Relaxed structures from a DFT study of interstitial H in amorphous In-Ga-Zn oxide (In:Ga:Zn = 2:1:2)

They can include metastable forms and reference structures, such as a clean host or a free molecule. Learned potentials proposed many of the starting structures, and made any amorphous part.

A periodic cell (Ga14HIn28O91Zn28, charge +1), relaxed in r2SCAN:
162
Lattice="12.6937 0 0 0 12.6937 0 0 0 12.6937" pbc="T T T"
Zn 12.149 4.349 0.056
O 10.04 0.354 0.231
O 3.891 6.296 0.215
In 10.458 9.132 0.211
Ga 5.65 6.562 0.446
O 6.9 8.062 0.407
Zn 6.923 9.978 0.368
O 8.816 10.584 0.453
O 0.397 12.593 0.6
In 2.763 4.691 1.135
O 2.812 1.831 1.2
O 1.983 8.709 1.235
In 1.154 10.642 1.196
Ga 4.667 2.029 1.345
O 5.907 11.287 1.414
In 11.593 1.192 1.475
O 4.715 3.853 1.526
In 12.469 7.352 1.636
Ga 9.126 12.022 1.605
O 11.99 9.765 1.722
In 8.166 2.846 1.808
O 11.908 5.161 1.755
O 10.078 7.825 1.838
In 8.194 7.094 2.02
O 7.962 0.777 2.114
O 6.298 6.161 2.122
O 1.694 6.354 2.092
O 10.204 2.734 2.279
In 4.149 10.758 2.432
O 4.408 8.732 2.587
Ga 2.766 7.793 2.744
O 5.119 0.958 2.769
O 10.617 12.257 2.765
Ga 10.712 4.384 2.923
O 2.247 11.376 2.859
Ga 6.549 12.364 2.923
O 0.032 1.625 3.132
In 2.032 1.77 3.108
O 2.268 3.835 3.062
O 9.264 5.531 3.177
O 8.133 11.328 3.211
O 7.161 3.65 3.323
In 5.258 4.653 3.436
Zn 11.379 10.491 3.439
O 7.577 8.305 3.627
In 0.899 5.241 3.7
O 12.29 7.089 3.724
O 3.832 6.401 3.801
Zn 10.336 7.24 3.887
In 5.652 7.635 3.906
In 9.253 0.467 4.141
O 5.233 11.454 4.16
O 1.983 8.535 4.359
O 11.861 4.193 4.454
O 10.361 9.111 4.546
In 8.486 9.878 4.649
Zn 1.868 10.679 4.649
Zn 11.968 2.176 4.801
In 4.723 0.778 4.914
O 7.205 0.836 4.859
O 4.954 2.987 4.856
O 2.656 1.051 4.951
Zn 6.939 2.773 5.002
Zn 8.234 5.396 4.957
O 6.347 5.85 4.975
Zn 12.659 8.571 5.003
O 12.613 10.62 5.006
O 10.05 2.112 5.059
O 9.904 6.203 5.649
O 1.268 5.661 5.748
In 2.979 7.237 5.735
O 9.599 11.908 5.784
O 4.92 8.239 5.861
O 7.178 10.469 6.118
O 12.663 1.004 6.21
In 5.043 10.369 6.201
O 3.024 10.836 6.168
O 7.983 3.81 6.293
In 11.845 5.444 6.271
Zn 4.166 3.741 6.413
Ga 1.727 1.426 6.523
Ga 9.544 2.855 6.612
O 11.985 7.606 6.57
In 11.603 11.807 6.614
In 7.559 12.523 6.69
O 5.321 0.021 6.811
Zn 5.976 6.699 6.764
O 3.747 5.602 6.862
O 2.27 3.177 7.013
O 7.776 7.694 7.124
In 9.94 7.751 7.066
O 10.873 3.865 7.362
H 5.315 1.706 7.475
Ga 2.046 4.986 7.462
O 2.096 8.163 7.56
Zn 2.043 10.12 7.649
O 5.306 2.671 7.652
O 8.574 1.654 7.758
O 9.816 9.613 7.897
O 0.228 10.812 8.033
O 2.4 0.778 8.112
In 7.706 9.642 8.076
Zn 0.287 7.645 8.191
In 7.096 3.487 8.293
O 6.38 5.488 8.29
O 0.523 5.658 8.323
O 5.573 10.276 8.336
Zn 4.141 12.314 8.419
O 7.959 11.762 8.593
O 10.886 12.296 8.612
Zn 7.928 6.587 8.832
O 9.938 6.48 8.945
Zn 1.177 12.221 9.025
Ga 9.531 0.682 9.068
Zn 2.343 2.585 9.138
Zn 2.83 7.579 9.205
Zn 11.162 10.254 9.155
O 2.94 4.674 9.33
O 2.859 11.05 9.269
In 10.503 4.335 9.351
O 4.64 7.35 9.38
O 5.414 0.502 9.736
O 0.532 3.199 9.674
O 8.456 4.198 9.674
O 11.962 8.349 9.659
In 4.898 5.37 9.828
O 7.309 8.377 9.777
O 10.489 2.145 9.986
Ga 6.915 12.214 10.031
In 5.378 9.181 10.084
O 5.798 3.47 10.31
In 1.117 5.151 10.419
O 0.528 0.442 10.636
Ga 12.256 2.03 10.619
Ga 10.893 7.077 10.587
O 8.459 0.463 10.658
O 3.117 1.935 10.822
Ga 4.934 1.935 10.816
O 1.818 7.208 10.775
O 11.581 5.306 10.892
Zn 0.529 8.648 11.144
Zn 2.903 10.636 11.145
O 10.848 10.572 11.176
Zn 7.374 4.177 11.329
O 6.387 10.958 11.29
Zn 7.715 7.446 11.395
O 6.429 5.894 11.54
O 9.532 7.72 11.606
Zn 9.377 11.715 11.558
Zn 12.297 11.722 11.646
O 4.091 9.206 11.659
O 1.043 10.365 11.723
Zn 9.611 1.982 11.83
In 2.071 0.807 12.244
O 12.03 7.727 12.348
O 11.748 2.469 12.372
O 1.37 4.436 12.354
Zn 2.907 7.865 12.384
Zn 5.185 12.107 12.436
O 5.474 1.368 12.513
O 8.444 3.287 12.561
O 3.283 11.831 12.675

A periodic cell (Ga14HIn28O91Zn28, charge +1), relaxed in HSE06:
162
Lattice="12.6937 0 0 0 12.6937 0 0 0 12.6937" pbc="T T T"
Zn 12.162 4.351 0.051
O 10.039 0.362 0.242
In 10.464 9.131 0.205
O 3.906 6.318 0.256
Ga 5.669 6.557 0.446
O 6.901 8.071 0.423
Zn 6.928 9.995 0.364
O 8.828 10.588 0.466
O 0.405 12.579 0.604
In 2.748 4.744 1.149
O 2.812 1.778 1.233
O 2.057 8.738 1.229
In 1.165 10.623 1.189
Ga 4.652 2.031 1.364
O 5.894 11.289 1.428
In 11.597 1.184 1.469
O 4.665 3.853 1.559
In 12.419 7.339 1.647
Ga 9.129 12.026 1.613
O 11.885 5.177 1.741
O 12.005 9.751 1.719
In 8.185 2.823 1.81
O 10.061 7.833 1.826
In 8.19 7.105 2.034
O 7.972 0.769 2.126
O 6.319 6.152 2.116
O 1.663 6.39 2.105
O 10.214 2.751 2.264
In 4.165 10.74 2.462
O 4.418 8.731 2.633
Ga 2.766 7.804 2.745
O 5.147 0.977 2.787
O 2.263 11.329 2.849
O 10.608 12.258 2.772
Ga 10.706 4.397 2.915
Ga 6.551 12.37 2.929
O 2.194 3.857 3.025
O 0.025 1.605 3.123
In 2.009 1.809 3.113
O 9.267 5.549 3.186
O 8.129 11.327 3.219
O 7.168 3.639 3.302
In 5.282 4.65 3.428
Zn 11.377 10.487 3.433
O 7.562 8.291 3.639
In 0.88 5.272 3.708
O 12.265 7.092 3.729
O 3.834 6.39 3.793
Zn 10.317 7.251 3.908
In 5.646 7.615 3.913
In 9.257 0.443 4.159
O 5.235 11.468 4.167
O 11.851 4.205 4.444
O 1.977 8.51 4.369
O 10.334 9.127 4.532
In 8.463 9.869 4.637
Zn 1.862 10.655 4.641
Zn 11.955 2.176 4.78
O 4.958 2.994 4.849
In 4.715 0.782 4.908
O 7.227 0.828 4.869
O 2.66 1.088 4.938
Zn 6.942 2.763 4.983
Zn 8.237 5.386 4.958
O 6.347 5.842 4.97
Zn 12.646 8.563 5.02
O 12.608 10.608 5.007
O 10.045 2.101 5.052
O 1.241 5.66 5.749
O 9.893 6.21 5.669
In 2.982 7.237 5.733
O 9.615 11.914 5.8
O 4.916 8.235 5.852
O 7.179 10.47 6.11
O 12.672 1.011 6.197
In 5.046 10.363 6.199
O 3.037 10.819 6.151
O 7.991 3.795 6.284
In 11.827 5.443 6.259
Zn 4.17 3.74 6.414
Ga 1.729 1.442 6.515
Ga 9.55 2.845 6.604
O 11.961 7.591 6.581
In 11.617 11.823 6.61
In 7.561 12.516 6.688
O 5.323 0.043 6.803
Zn 5.983 6.703 6.755
O 3.726 5.605 6.85
O 2.274 3.185 7.004
O 7.768 7.705 7.128
In 9.929 7.733 7.099
O 10.86 3.877 7.362
H 5.35 1.709 7.452
Ga 2.036 4.983 7.452
O 5.339 2.67 7.635
O 2.099 8.162 7.565
Zn 2.053 10.125 7.646
O 8.594 1.65 7.752
O 9.797 9.584 7.922
O 0.231 10.829 8.02
O 2.394 0.8 8.103
In 7.703 9.648 8.071
Zn 0.289 7.632 8.186
In 7.11 3.493 8.275
O 6.385 5.479 8.286
O 0.537 5.655 8.332
O 5.577 10.238 8.31
Zn 4.137 12.355 8.416
O 7.927 11.757 8.582
O 10.878 12.292 8.596
Zn 7.898 6.615 8.834
O 9.906 6.468 8.956
Zn 1.182 12.233 9.02
Ga 9.551 0.697 9.063
Zn 2.343 2.591 9.153
Zn 2.842 7.544 9.196
Zn 11.156 10.255 9.15
O 2.865 11.071 9.248
In 10.487 4.333 9.349
O 2.947 4.681 9.329
O 4.649 7.324 9.395
O 0.543 3.204 9.695
O 8.456 4.145 9.673
O 11.956 8.332 9.658
O 5.418 0.51 9.754
In 4.905 5.352 9.815
O 7.309 8.384 9.782
O 10.508 2.146 9.991
Ga 6.921 12.225 10.035
In 5.38 9.167 10.054
O 5.78 3.474 10.317
In 1.125 5.153 10.417
O 0.533 0.446 10.642
O 8.483 0.449 10.639
Ga 12.268 2.033 10.63
Ga 10.883 7.07 10.578
O 3.114 1.932 10.839
Ga 4.928 1.938 10.834
O 1.823 7.204 10.769
O 11.573 5.305 10.87
Zn 2.899 10.637 11.124
Zn 0.519 8.623 11.15
O 10.859 10.574 11.183
Zn 7.37 4.167 11.325
O 6.399 10.973 11.293
Zn 7.718 7.475 11.414
O 6.446 5.895 11.548
O 9.54 7.731 11.602
O 4.098 9.21 11.604
Zn 9.391 11.714 11.573
Zn 12.323 11.708 11.647
O 1.051 10.341 11.724
Zn 9.612 1.981 11.826
In 2.076 0.8 12.256
O 11.766 2.466 12.381
O 1.38 4.472 12.357
O 12.025 7.721 12.367
Zn 2.934 7.875 12.369
Zn 5.186 12.115 12.443
O 5.462 1.383 12.531
O 8.42 3.258 12.566
O 3.285 11.84 12.629

A periodic cell (Ga14In28O91Zn28), relaxed in r2SCAN:
161
Lattice="12.6937 0 0 0 12.6937 0 0 0 12.6937" pbc="T T T"
Zn 12.168 4.385 0.088
O 10.035 0.33 0.178
In 10.436 9.117 0.211
O 3.894 6.308 0.296
Zn 6.836 9.955 0.307
O 6.962 8.053 0.448
O 8.79 10.547 0.43
Ga 5.652 6.619 0.458
O 0.4 12.582 0.612
O 2.798 1.778 1.2
In 2.746 4.718 1.157
In 1.127 10.634 1.234
O 2.006 8.726 1.253
Ga 4.639 2.048 1.357
O 5.899 11.305 1.384
In 11.569 1.192 1.464
O 4.674 3.863 1.563
Ga 9.12 11.997 1.557
In 12.435 7.339 1.661
O 11.971 9.743 1.727
In 8.132 2.844 1.779
O 11.882 5.146 1.805
O 10.083 7.802 1.845
O 7.965 0.766 2.054
O 6.285 6.18 2.142
O 1.674 6.368 2.128
In 8.191 7.087 2.053
O 10.154 2.7 2.339
In 4.159 10.758 2.416
O 4.416 8.741 2.626
O 10.614 12.234 2.719
O 5.154 0.989 2.757
Ga 2.771 7.797 2.76
O 2.255 11.379 2.87
Ga 6.556 12.357 2.89
O 2.192 3.808 3.037
Ga 10.688 4.354 2.972
In 1.985 1.74 3.094
O 12.681 1.556 3.174
O 9.258 5.53 3.221
O 8.139 11.328 3.177
O 7.152 3.661 3.302
In 5.264 4.691 3.448
Zn 11.357 10.464 3.438
In 0.877 5.237 3.725
O 12.28 7.085 3.748
O 7.583 8.303 3.655
O 3.831 6.429 3.842
Zn 10.332 7.225 3.927
In 5.65 7.679 3.966
In 9.284 0.523 4.063
O 5.251 11.473 4.125
O 1.984 8.548 4.363
O 11.854 4.165 4.49
O 10.351 9.105 4.556
In 8.483 9.899 4.633
Zn 1.904 10.652 4.673
O 7.264 0.868 4.798
In 4.761 0.833 4.863
O 2.681 1.075 4.945
Zn 11.976 2.152 4.858
O 4.96 3.032 4.858
Zn 6.944 2.795 4.99
Zn 8.225 5.422 5.016
O 6.345 5.887 5.006
Zn 0 8.545 5.03
O 12.621 10.596 4.988
O 10.066 2.094 5.115
O 9.919 6.173 5.683
O 9.615 11.894 5.689
O 1.264 5.643 5.761
In 2.985 7.276 5.777
O 4.937 8.313 5.936
O 7.202 10.458 6.14
O 3.028 10.852 6.204
O 12.689 0.947 6.254
O 7.954 3.814 6.308
In 11.86 5.413 6.326
In 5.061 10.486 6.3
Ga 1.747 1.429 6.513
Zn 4.214 3.739 6.483
Ga 9.517 2.867 6.643
O 11.986 7.59 6.582
In 11.567 11.709 6.55
In 7.625 12.544 6.616
O 5.4 12.643 6.677
Zn 5.941 6.73 6.804
O 3.752 5.605 6.861
O 2.243 3.162 7.054
O 7.82 7.702 7.131
In 9.964 7.728 7.091
O 10.857 3.851 7.406
Ga 2.062 4.999 7.475
O 2.051 8.186 7.478
O 8.58 1.645 7.747
O 5.176 2.594 7.695
Zn 2.133 10.219 7.771
O 9.921 9.644 7.865
O 0.267 10.817 8.043
O 2.348 0.726 8.141
Zn 4.391 0.808 8.111
In 7.807 9.634 8.087
Zn 0.332 7.637 8.184
In 6.953 3.432 8.283
O 6.354 5.495 8.281
O 0.504 5.643 8.318
O 5.867 10.528 8.531
O 8.153 11.813 8.51
O 11.039 12.421 8.565
Zn 7.903 6.564 8.839
Zn 0.622 12.544 8.82
Ga 9.51 0.617 9.046
O 9.921 6.469 8.964
Zn 2.282 2.634 9.188
Zn 11.247 10.194 9.182
O 2.897 4.652 9.326
O 4.59 7.381 9.325
Zn 2.8 7.96 9.262
In 10.438 4.301 9.394
O 3.121 9.953 9.452
O 8.379 4.17 9.628
O 5.439 0.57 9.75
O 0.479 3.21 9.734
O 11.996 8.313 9.672
O 7.27 8.369 9.749
Ga 6.751 11.991 9.745
In 4.831 5.425 9.785
O 10.439 2.137 10.064
In 5.28 9.218 10.065
O 5.73 3.542 10.345
In 1.105 5.204 10.414
O 8.402 0.393 10.601
O 0.459 0.472 10.646
Ga 10.889 7.064 10.591
Ga 12.192 2.079 10.728
O 3.119 1.933 10.818
O 1.858 7.23 10.804
Ga 4.946 1.978 10.86
O 11.552 5.297 10.91
O 10.832 10.579 11.142
Zn 0.548 8.636 11.186
Zn 7.337 4.234 11.309
Zn 2.959 10.492 11.274
O 6.42 10.986 11.275
Zn 7.691 7.493 11.38
O 6.408 5.944 11.544
Zn 9.269 11.642 11.506
O 9.523 7.742 11.577
Zn 9.324 1.827 11.741
Zn 12.273 11.718 11.673
O 1.039 10.368 11.766
O 4.34 9.15 11.922
In 2.06 0.782 12.213
O 1.372 4.525 12.356
O 12.018 7.715 12.365
Zn 2.957 7.875 12.401
Zn 5.249 12.156 12.384
O 5.491 1.418 12.541
O 11.877 2.493 12.49
O 8.395 3.28 12.527
O 3.334 11.854 12.592

A periodic cell (Ga14In28O91Zn28), relaxed in HSE06:
161
Lattice="12.6937 0 0 0 12.6937 0 0 0 12.6937" pbc="T T T"
Zn 12.191 4.374 0.084
O 10.027 0.35 0.19
In 10.443 9.12 0.205
O 3.913 6.331 0.341
Zn 6.842 9.977 0.306
O 8.806 10.556 0.442
Ga 5.675 6.613 0.464
O 6.962 8.07 0.472
O 0.408 12.562 0.611
O 2.802 1.732 1.232
In 2.734 4.774 1.17
O 2.098 8.766 1.249
In 1.14 10.614 1.228
Ga 4.629 2.053 1.371
O 5.882 11.309 1.397
In 11.576 1.185 1.452
O 4.626 3.864 1.597
Ga 9.125 12.006 1.565
In 12.37 7.319 1.674
O 11.989 9.729 1.726
In 8.157 2.824 1.784
O 11.86 5.162 1.783
O 10.068 7.814 1.831
O 7.978 0.761 2.073
O 6.31 6.17 2.14
O 1.641 6.41 2.137
In 8.189 7.106 2.068
O 10.173 2.727 2.309
In 4.174 10.735 2.446
O 4.43 8.739 2.677
O 10.609 12.237 2.725
O 5.189 1.014 2.768
Ga 2.774 7.809 2.761
O 2.272 11.335 2.861
Ga 6.56 12.363 2.895
O 2.124 3.838 3.001
Ga 10.685 4.373 2.96
In 1.966 1.787 3.096
O 12.679 1.544 3.158
O 9.265 5.552 3.231
O 8.137 11.326 3.187
O 7.164 3.655 3.284
In 5.289 4.689 3.44
Zn 11.358 10.46 3.433
In 0.863 5.273 3.733
O 7.574 8.289 3.677
O 3.832 6.419 3.836
O 12.252 7.085 3.757
Zn 10.311 7.233 3.964
In 5.646 7.661 3.979
In 9.289 0.49 4.085
O 5.253 11.491 4.126
O 1.976 8.523 4.374
O 11.844 4.181 4.477
O 10.327 9.121 4.538
In 8.464 9.892 4.629
Zn 1.898 10.627 4.664
In 4.752 0.836 4.849
O 7.285 0.857 4.807
Zn 11.964 2.159 4.826
O 2.684 1.11 4.927
O 4.967 3.034 4.851
Zn 6.948 2.78 4.969
Zn 8.226 5.404 5.013
O 6.344 5.877 5.003
Zn 12.68 8.536 5.048
O 12.615 10.588 4.996
O 10.06 2.089 5.096
O 9.9 6.175 5.711
O 9.637 11.897 5.711
O 1.235 5.639 5.762
In 2.994 7.275 5.775
O 4.935 8.312 5.933
O 7.202 10.463 6.136
O 0.007 0.963 6.232
O 3.041 10.826 6.189
O 7.957 3.792 6.301
In 11.841 5.41 6.318
In 5.066 10.493 6.297
Ga 1.754 1.444 6.503
Zn 4.212 3.738 6.474
In 11.597 11.745 6.544
Ga 9.521 2.853 6.632
O 11.953 7.577 6.594
In 7.625 12.538 6.614
O 5.4 12.654 6.656
Zn 5.956 6.736 6.795
O 3.729 5.605 6.851
O 2.245 3.169 7.04
O 7.803 7.718 7.141
In 9.944 7.701 7.137
O 10.837 3.861 7.406
Ga 2.047 4.997 7.465
O 2.042 8.159 7.476
O 8.601 1.629 7.731
O 5.191 2.618 7.699
Zn 2.133 10.188 7.749
O 9.889 9.602 7.908
O 0.279 10.835 8.03
O 2.366 0.743 8.123
Zn 4.424 0.822 8.107
In 7.795 9.644 8.09
Zn 0.321 7.612 8.181
In 6.962 3.441 8.269
O 6.36 5.49 8.281
O 0.499 5.628 8.318
O 5.864 10.525 8.524
O 8.13 11.817 8.502
O 11.03 12.401 8.552
Zn 0.685 12.532 8.827
Zn 7.861 6.608 8.854
Ga 9.518 0.611 9.032
O 9.875 6.45 8.985
Zn 2.284 2.641 9.196
Zn 11.237 10.198 9.174
O 2.89 4.657 9.315
O 4.599 7.362 9.338
Zn 2.813 7.95 9.257
In 10.414 4.292 9.393
O 3.126 9.94 9.428
O 8.373 4.093 9.636
O 0.49 3.209 9.749
O 11.985 8.296 9.671
O 5.459 0.595 9.753
In 4.82 5.407 9.752
O 7.262 8.387 9.761
Ga 6.758 12.006 9.757
In 5.274 9.214 10.039
O 10.456 2.131 10.066
O 5.697 3.562 10.362
In 1.106 5.203 10.408
O 8.428 0.378 10.585
O 0.472 0.467 10.641
Ga 10.874 7.056 10.587
Ga 12.203 2.071 10.727
O 3.113 1.93 10.828
O 1.862 7.224 10.796
Ga 4.935 1.987 10.871
O 11.539 5.291 10.887
Zn 0.536 8.605 11.192
O 10.848 10.58 11.151
Zn 7.322 4.229 11.311
Zn 2.957 10.482 11.254
O 6.43 11.009 11.281
Zn 7.693 7.529 11.406
Zn 9.295 11.647 11.522
O 6.439 5.955 11.562
O 9.529 7.763 11.571
Zn 9.303 1.825 11.719
Zn 12.311 11.699 11.665
O 1.049 10.336 11.768
O 4.354 9.157 11.882
In 2.061 0.785 12.226
O 1.388 4.565 12.355
O 12.009 7.707 12.383
Zn 2.985 7.879 12.39
Zn 5.242 12.165 12.392
O 11.938 2.477 12.495
O 8.36 3.25 12.534
O 3.332 11.871 12.528
O 5.473 1.434 12.552

A periodic cell (Ga14HIn28O91Zn28, charge +1), relaxed in r2SCAN:
162
Lattice="12.6937 0 0 0 12.6937 0 0 0 12.6937" pbc="T T T"
Zn 12.03 4.323 0.024
O 10.081 0.281 0.223
O 3.851 6.094 0.2
In 10.511 9.081 0.243
O 8.93 10.495 0.418
Ga 5.533 5.57 0.531
O 0.452 12.586 0.54
O 7.272 8.55 0.645
H 7.853 9.378 0.652
Zn 5.487 9.258 0.866
In 2.593 4.646 1.096
O 2.84 1.906 1.194
O 2.189 8.738 1.19
In 1.115 10.565 1.231
Ga 4.705 2.079 1.342
O 4.77 3.955 1.407
In 11.614 1.11 1.501
O 5.724 11.226 1.455
Ga 9.12 11.929 1.55
In 8.178 2.766 1.696
In 12.311 7.15 1.684
O 11.872 4.988 1.802
O 10.057 7.669 1.839
O 12.001 9.647 1.786
In 8.144 6.871 1.895
O 7.931 0.698 1.981
O 1.627 6.361 2.119
O 6.127 6.262 2.173
O 10.145 2.56 2.428
O 4.481 8.879 2.584
In 3.998 10.964 2.62
O 5.105 0.973 2.741
Ga 2.761 7.815 2.73
O 10.63 12.166 2.73
Ga 6.547 12.321 2.839
O 2.06 11.415 2.949
Ga 10.716 4.233 3.035
In 2.041 1.763 3.107
O 6.997 3.603 3.072
O 2.361 3.847 3.068
O 8.095 11.266 3.114
O 0.042 1.568 3.218
O 9.232 5.37 3.176
In 5.189 4.717 3.489
Zn 11.335 10.406 3.461
O 7.679 8.099 3.651
In 0.951 5.213 3.777
O 3.808 6.491 3.824
O 12.211 6.997 3.775
Zn 10.235 7.272 3.882
In 5.674 7.677 3.899
In 9.33 0.509 4.03
O 5.242 11.527 4.216
O 2.009 8.587 4.331
O 11.93 4.117 4.529
O 10.278 9.127 4.629
In 8.367 9.841 4.569
O 7.311 0.894 4.717
Zn 7.042 2.819 4.795
Zn 1.79 10.723 4.805
In 4.825 0.881 4.873
O 2.747 1.005 4.9
O 5.039 3.061 4.885
Zn 8.233 5.463 4.938
Zn 12.139 2.033 5.017
O 6.336 5.857 4.995
Zn 0.055 8.453 4.981
O 12.543 10.498 5.053
O 10.228 1.955 5.164
O 9.892 6.227 5.635
O 9.495 11.834 5.636
O 1.281 5.837 5.741
In 3.008 7.353 5.81
O 4.963 8.318 5.846
O 8.05 3.792 6.136
O 7.157 10.5 6.085
In 11.831 5.469 6.268
In 5.007 10.502 6.324
O 2.966 10.858 6.292
Zn 4.197 3.876 6.381
O 0.208 1.039 6.549
Ga 1.958 1.544 6.507
O 2.25 3.364 6.5
Ga 9.593 2.83 6.575
O 11.973 7.645 6.594
In 11.206 11.136 6.633
In 7.608 12.561 6.564
O 5.46 0.155 6.732
Zn 6.115 6.879 6.708
O 3.73 5.705 7.013
O 7.859 7.845 7.15
In 9.954 7.766 7.064
O 10.84 3.897 7.357
Ga 1.97 4.968 7.397
O 2.087 8.215 7.546
O 8.546 1.712 7.704
O 9.988 9.727 7.851
Zn 2.082 10.268 7.915
O 5.113 3.152 7.954
O 2.672 1.056 8.133
Zn 4.61 1.178 8.147
In 7.122 3.551 8.086
In 7.749 9.747 8.094
O 0.186 10.818 8.105
O 6.498 5.621 8.182
Zn 0.365 7.608 8.172
O 0.41 5.61 8.252
O 5.704 10.208 8.279
Zn 0.165 0.128 8.408
O 10.896 12.467 8.364
O 7.992 11.874 8.516
O 9.891 6.501 8.949
Zn 7.9 6.736 8.93
Ga 9.496 0.707 9.007
O 2.72 4.502 9.193
In 4.683 5.23 9.227
Zn 2.241 2.54 9.347
In 10.446 4.306 9.341
Zn 2.898 7.885 9.271
Zn 11.368 10.063 9.284
O 8.385 4.134 9.603
O 3.117 9.882 9.567
O 5.835 1.154 9.675
O 0.43 3.196 9.707
O 4.618 7.234 9.693
O 12.04 8.221 9.7
O 7.295 8.427 9.85
Ga 6.89 12.378 9.938
O 10.458 2.14 9.977
In 5.285 9.261 10.054
O 0.479 0.468 10.437
In 1.042 5.177 10.375
O 8.546 0.374 10.64
Ga 10.846 7.047 10.59
Ga 12.195 2.028 10.699
O 5.541 3.996 10.826
O 1.862 7.142 10.79
O 3.22 1.946 10.921
O 11.495 5.274 10.898
Ga 5.04 2.233 10.973
O 6.144 11.156 11.025
O 10.951 10.561 11.131
Zn 0.588 8.538 11.237
Zn 7.462 4.315 11.281
Zn 2.969 10.491 11.35
Zn 9.403 11.6 11.538
Zn 12.43 11.713 11.516
Zn 7.643 7.683 11.573
O 9.534 7.813 11.562
Zn 9.544 1.83 11.795
O 1.059 10.285 11.796
O 4.398 9.106 11.994
In 2.124 0.787 12.232
O 1.245 4.399 12.302
Zn 3.046 7.719 12.323
O 11.713 2.421 12.441
O 7.133 5.922 12.385
O 12.037 7.631 12.398
O 8.475 3.22 12.467
Zn 5.28 12.114 12.453
O 5.556 1.41 12.563
O 3.323 11.836 12.678

A periodic cell (Ga14HIn28O91Zn28, charge +1), relaxed in r2SCAN:
162
Lattice="12.6937 0 0 0 12.6937 0 0 0 12.6937" pbc="T T T"
Zn 12.012 4.325 0.027
O 3.341 11.829 0.011
O 10.112 0.264 0.227
O 3.848 6.115 0.198
In 10.509 9.062 0.286
Ga 5.521 5.564 0.528
O 8.947 10.49 0.454
O 0.473 12.579 0.553
O 7.279 8.534 0.678
H 7.86 9.36 0.696
Zn 5.497 9.268 0.879
In 2.6 4.632 1.079
O 2.87 1.923 1.222
O 2.158 8.709 1.203
In 1.116 10.552 1.25
Ga 4.763 2.097 1.395
O 4.718 3.969 1.357
In 11.651 1.099 1.517
O 5.765 11.232 1.473
Ga 9.136 11.953 1.563
In 12.362 7.141 1.694
In 8.262 2.913 1.789
O 11.879 4.992 1.809
O 11.992 9.644 1.819
In 8.137 6.789 1.88
O 10.049 7.596 1.892
O 7.985 0.756 2.032
O 1.651 6.337 2.136
O 6.112 6.215 2.194
O 10.22 2.512 2.443
O 4.486 8.884 2.59
In 4.031 11.002 2.627
Ga 2.773 7.82 2.742
O 5.035 0.897 2.758
O 10.647 12.181 2.75
Ga 6.575 12.364 2.857
O 6.72 3.37 2.977
Ga 10.753 4.205 3.039
O 9.057 5.036 3.028
O 2.078 11.394 2.958
In 2.096 1.778 3.141
O 2.457 3.867 3.11
O 8.102 11.279 3.12
O 0.094 1.583 3.232
In 5.078 4.684 3.495
Zn 11.354 10.453 3.488
O 7.708 8.044 3.663
In 1.001 5.208 3.8
O 3.797 6.493 3.842
O 12.235 7.021 3.782
Zn 10.277 7.409 3.877
In 5.682 7.646 3.882
In 9.325 0.545 4.025
O 2.03 8.589 4.348
O 5.26 11.503 4.254
O 11.961 4.126 4.527
In 8.326 9.835 4.55
O 7.287 0.897 4.732
O 10.266 9.212 4.679
Zn 6.989 2.838 4.781
Zn 1.813 10.732 4.818
In 4.826 0.854 4.914
O 2.744 0.982 4.939
O 4.991 3.037 4.934
Zn 8.226 5.449 4.872
Zn 12.152 2.006 5.022
O 6.324 5.81 4.972
Zn 0.097 8.459 5.001
O 12.565 10.496 5.073
O 10.239 1.993 5.152
O 9.884 6.256 5.488
O 9.502 11.896 5.653
O 1.283 5.852 5.757
In 3.022 7.36 5.832
O 4.986 8.3 5.836
O 8.031 3.786 6.111
O 7.177 10.495 6.103
In 11.825 5.477 6.242
In 5.019 10.485 6.33
O 2.978 10.842 6.314
Zn 4.18 3.865 6.429
Ga 1.954 1.543 6.538
O 2.225 3.368 6.517
O 0.202 1.038 6.577
Ga 9.581 2.84 6.567
O 11.949 7.63 6.588
In 11.188 11.126 6.633
In 7.618 12.564 6.577
Zn 6.124 6.847 6.687
O 5.471 0.146 6.775
O 3.724 5.705 7.033
In 9.93 7.756 7.025
O 7.854 7.829 7.149
O 10.798 3.948 7.342
Ga 1.96 4.974 7.416
O 2.071 8.213 7.558
O 8.553 1.729 7.719
O 9.98 9.711 7.85
Zn 2.077 10.268 7.931
O 5.112 3.159 7.999
In 7.126 3.556 8.09
In 7.755 9.74 8.108
O 0.175 10.809 8.109
O 2.682 1.068 8.159
Zn 4.619 1.176 8.183
O 6.489 5.618 8.183
Zn 0.343 7.607 8.176
O 0.396 5.612 8.26
O 5.707 10.169 8.282
Zn 0.146 0.116 8.425
O 10.88 12.446 8.393
O 7.985 11.877 8.534
O 9.886 6.509 8.932
Zn 7.894 6.726 8.936
Ga 9.496 0.714 9.029
O 2.715 4.506 9.212
In 10.445 4.303 9.347
In 4.683 5.228 9.254
Zn 2.892 7.886 9.283
Zn 11.353 10.069 9.29
Zn 2.237 2.542 9.376
O 8.378 4.157 9.615
O 3.116 9.883 9.581
O 5.843 1.165 9.713
O 0.421 3.2 9.717
O 4.609 7.23 9.72
O 12.028 8.223 9.71
O 7.3 8.414 9.866
O 10.452 2.149 9.994
Ga 6.898 12.386 9.963
In 5.286 9.256 10.069
O 0.471 0.465 10.442
In 1.03 5.185 10.383
Ga 10.826 7.051 10.578
O 8.555 0.371 10.667
Ga 12.193 2.025 10.712
O 1.847 7.15 10.797
O 3.224 1.954 10.949
O 5.55 4.01 10.87
O 11.483 5.284 10.902
Ga 5.046 2.244 11.014
O 6.143 11.155 11.034
O 10.96 10.545 11.147
Zn 0.572 8.545 11.247
Zn 7.482 4.301 11.317
Zn 2.976 10.499 11.364
Zn 12.437 11.71 11.527
Zn 7.642 7.686 11.594
O 9.537 7.791 11.602
Zn 9.418 11.588 11.557
Zn 9.544 1.825 11.844
O 1.067 10.283 11.814
O 4.401 9.112 12.011
In 2.152 0.792 12.277
O 1.229 4.408 12.31
Zn 3.039 7.729 12.324
O 7.153 5.92 12.429
O 12.038 7.639 12.428
O 11.725 2.417 12.456
O 8.518 3.246 12.516
Zn 5.298 12.119 12.475
O 5.566 1.41 12.595
